Relaxed point defects in Zn2S5Se2Bi6Te4 (P-3m1)

Each is one defect in a periodic cell, named by the atoms that it adds and removes. Nearby atoms may have rearranged, and its site needn't be the most stable one. Unless it was free, the lattice is the bulk crystal's, which may come from another functional.

One Zn vacancy (Bi42S35Se14Te28Zn13), relaxed in r2SCAN+rVV10:
132
Lattice="-10.3388 -3.5815 0 8.271 -7.1629 0 0 0 36.2558" pbc="T T T"
Zn 2.012 -8.401 0.911
Zn -8.143 -4.729 0.945
Zn -4.144 -4.743 1.141
Zn -2.174 -1.244 1.136
S -0.031 -9.542 1.338
S 1.899 -5.915 1.34
S -6.185 -6.07 1.417
S 5.92 -6.072 1.424
S 0.039 -2.27 1.375
S -2.04 -5.724 1.468
S -4.237 -2.4 1.469
Zn 3.978 -4.882 1.715
Zn -0.062 -4.58 1.716
Se -2.102 -8.327 4.249
Se 2.019 -8.357 4.302
Se -8.295 -4.734 4.309
Se -4.165 -4.743 4.333
Se -2.113 -1.177 4.318
Se -0.019 -4.721 4.38
Se 4.079 -4.749 4.375
Bi -2.109 -10.687 5.828
Bi -0.043 -7.199 5.848
Bi 4.081 -7.172 5.876
Bi -4.1 -7.126 5.86
Bi -6.242 -3.569 5.869
Bi -2.128 -3.523 5.891
Bi 2.036 -3.506 5.916
S -0.046 -9.504 7.657
S -2.12 -5.963 7.665
S 6.164 -5.953 7.666
S -6.233 -5.941 7.684
S 2.033 -5.944 7.668
S -4.16 -2.354 7.671
S -0.031 -2.35 7.677
Bi 4.104 -4.756 9.438
Bi -2.109 -8.335 9.458
Bi 2.028 -8.323 9.468
Bi -4.168 -4.755 9.477
Bi -8.302 -4.747 9.467
Bi -0.033 -4.747 9.452
Bi -2.097 -1.161 9.469
Te -4.177 -7.142 11.294
Te -0.038 -7.134 11.289
Te 4.1 -7.133 11.293
Te 8.24 -7.135 11.303
Te -6.236 -3.552 11.3
Te -2.096 -3.558 11.297
Te 2.033 -3.559 11.278
Te -0.007 -9.544 14.497
Te -6.211 -5.963 14.496
Te -2.074 -5.964 14.496
Te 2.061 -5.962 14.496
Te 6.196 -5.963 14.497
Te -4.142 -2.381 14.496
Te -0.006 -2.382 14.497
Bi -2.074 -8.351 16.326
Bi 2.062 -8.351 16.326
Bi -8.278 -4.769 16.326
Bi -4.142 -4.769 16.325
Bi -0.007 -4.769 16.326
Bi 4.129 -4.769 16.326
Bi -2.074 -1.188 16.326
S -4.141 -7.157 18.106
S -0.005 -7.158 18.106
S 4.13 -7.158 18.106
S 8.266 -7.159 18.106
S -6.207 -3.576 18.106
S -2.073 -3.577 18.107
S 2.063 -3.576 18.107
Bi -0.004 -9.546 19.898
Bi -6.207 -5.965 19.899
Bi -2.072 -5.965 19.9
Bi 2.064 -5.965 19.899
Bi 6.2 -5.965 19.898
Bi -4.139 -2.383 19.9
Bi -0.004 -2.384 19.9
Te -2.071 -8.354 21.725
Te 2.064 -8.353 21.726
Te -8.274 -4.771 21.725
Te -4.139 -4.772 21.726
Te -0.003 -4.772 21.726
Te 4.132 -4.772 21.725
Te -2.071 -1.189 21.726
Te -4.113 -7.182 24.923
Te 0.02 -7.181 24.929
Te 4.158 -7.177 24.922
Te -10.308 -3.598 24.938
Te -6.178 -3.595 24.934
Te -2.042 -3.592 24.922
Te 2.095 -3.598 24.924
Bi 0.025 -9.562 26.781
Bi -6.186 -5.986 26.766
Bi -2.043 -5.993 26.752
Bi 2.1 -5.99 26.765
Bi 6.229 -5.975 26.764
Bi -4.114 -2.4 26.753
Bi 0.029 -2.403 26.754
S -2.05 -8.364 28.507
S 2.107 -8.359 28.544
S -8.231 -4.796 28.53
S 4.148 -4.803 28.536
S -4.125 -4.776 28.562
S 0.023 -4.814 28.564
S -2.024 -1.217 28.567
Bi 2.103 -3.582 30.346
Bi -4.09 -7.193 30.354
Bi 4.149 -7.179 30.363
Bi 0.024 -7.13 30.353
Bi -6.141 -3.623 30.351
Bi -2.045 -3.599 30.37
Bi -0.018 -0.035 30.35
Se 0.02 -9.567 31.919
Se -6.154 -5.986 31.884
Se -2.054 -6.007 31.917
Se 2.08 -5.983 31.877
Se 6.248 -5.992 31.915
Se -4.105 -2.412 31.904
Se 0.023 -2.377 31.888
Zn 0.387 -9.764 34.49
S 4.05 -4.848 34.5
S 0.038 -4.65 34.499
S 2.24 -8.335 34.802
S -8.074 -4.95 34.809
S -4.103 -4.818 34.881
S -2.077 -1.292 34.872
Zn 1.995 -5.733 35.232
Zn -4.106 -2.467 35.201
Zn 0.091 -2.42 35.228
Zn -6.107 -6.233 35.276
Zn 5.53 -6.277 35.457
Zn -1.88 -5.332 35.5
S -1.174 -8.959 35.934
